Relaxed surfaces of Fe2MgO4 (P4122)

Miller indices refer to the conventional cell with roughly a = 5.9 Å, c = 8.4 Å. A slab's termination, or an adsorbate's site, needn't be the most stable one. Unless it was free, the lattice is the bulk crystal's, which may come from another functional.

A (001) slab with H added as an adsorbate (Fe16HMg8O32, net moment 1 μB), relaxed in r2SCAN with the first 29 atoms held:
57
Lattice="8.3492 0 0 0 8.3492 0 0 0 22.6641" pbc="T T F"
O 4.987 0.987 6.84
Fe 4.766 6.838 6.805
O 3.045 7.536 6.849
O 5.394 5.117 6.904
O 0.945 5.263 6.898
O 7.293 7.167 6.886
O 1.347 0.95 7.006
Fe 3.088 1.082 7.047
O 3.179 2.918 6.963
Mg 5.189 3.057 6.972
O 7.183 3.261 7.038
Mg 0.995 7.288 6.966
Fe 7.409 5.181 7.067
Fe 6.323 0.073 7.897
Fe 2.069 4.156 7.876
Fe 7.298 3.052 8.909
O 5.099 7.228 8.887
O 3.122 0.942 9.042
Mg 1.06 1.03 9.037
O 5.315 3.114 9.05
O 7.289 5.107 9.026
O 3.148 5.299 8.982
O 1.128 7.327 9.022
O 7.382 1.124 9.072
O 0.995 3.11 9.09
Mg 5.219 5.141 9.066
Fe 3.072 7.267 9.132
Fe 4.179 2.077 10.097
Fe 8.345 6.252 10.067
O 5.227 0.919 11.134
Mg 7.296 0.968 11.096
Fe 1.093 3.082 11.058
O 3.048 3.153 11.141
O 1.068 5.141 11.148
Mg 3.124 5.182 11.094
O 5.149 5.285 11.089
O 3.172 7.264 11.077
O 7.201 7.287 11.114
O 1.015 1.123 11.161
Fe 5.222 7.217 11.234
O 7.424 3.052 11.267
Fe 2.081 -0.001 12.28
Fe 6.196 4.207 12.262
Fe 5.101 0.993 13.095
Fe 0.965 5.309 13.082
O 5.274 7.392 13.126
Mg 3.195 3.08 13.188
O 1.175 3.337 13.248
O 3.026 5.111 13.207
O 0.984 7.178 13.229
Mg 7.289 7.24 13.199
O 7.095 0.909 13.271
O 3.223 1.07 13.277
O 5.227 2.959 13.267
O 7.419 5.184 13.325
Fe 7.848 2.57 13.398
H 3.599 5.824 13.523

A (001) slab with H added as an adsorbate (Fe16HMg8O32, net moment 1 μB), relaxed in HSE06+D4 with the first 29 atoms held:
57
Lattice="8.3492 0 0 0 8.3492 0 0 0 22.6641" pbc="T T F"
O 4.987 0.987 6.84
Fe 4.766 6.838 6.805
O 3.045 7.536 6.849
O 5.394 5.117 6.904
O 0.945 5.263 6.898
O 7.293 7.167 6.886
O 1.347 0.95 7.006
Fe 3.088 1.082 7.047
O 3.179 2.918 6.963
Mg 5.189 3.057 6.972
O 7.183 3.261 7.038
Mg 0.995 7.288 6.966
Fe 7.409 5.181 7.067
Fe 6.323 0.073 7.897
Fe 2.069 4.156 7.876
Fe 7.298 3.052 8.909
O 5.099 7.228 8.887
O 3.122 0.942 9.042
Mg 1.06 1.03 9.037
O 5.315 3.114 9.05
O 7.289 5.107 9.026
O 3.148 5.299 8.982
O 1.128 7.327 9.022
O 7.382 1.124 9.072
O 0.995 3.11 9.09
Mg 5.219 5.141 9.066
Fe 3.072 7.267 9.132
Fe 4.179 2.077 10.097
Fe 8.345 6.252 10.067
O 5.245 0.922 11.118
Mg 7.311 0.971 11.096
Fe 1.102 3.087 11.057
O 3.059 3.164 11.123
O 1.086 5.142 11.132
Mg 3.134 5.181 11.075
O 5.152 5.288 11.071
O 3.183 7.259 11.066
O 7.206 7.295 11.095
O 1.023 1.126 11.152
O 7.432 3.055 11.245
Fe 5.228 7.229 11.211
Fe 6.209 4.218 12.203
Fe 2.097 0.005 12.266
Fe 5.123 0.991 13.073
Fe 0.983 5.314 13.054
O 5.277 7.388 13.092
O 5.253 2.978 13.22
Mg 3.221 3.093 13.158
O 1.209 3.351 13.214
O 3.038 5.122 13.184
O 0.985 7.186 13.205
Mg 7.292 7.238 13.169
O 7.099 0.889 13.264
O 3.234 1.089 13.255
O 7.427 5.179 13.278
Fe 7.896 2.536 13.429
H 3.621 5.827 13.491
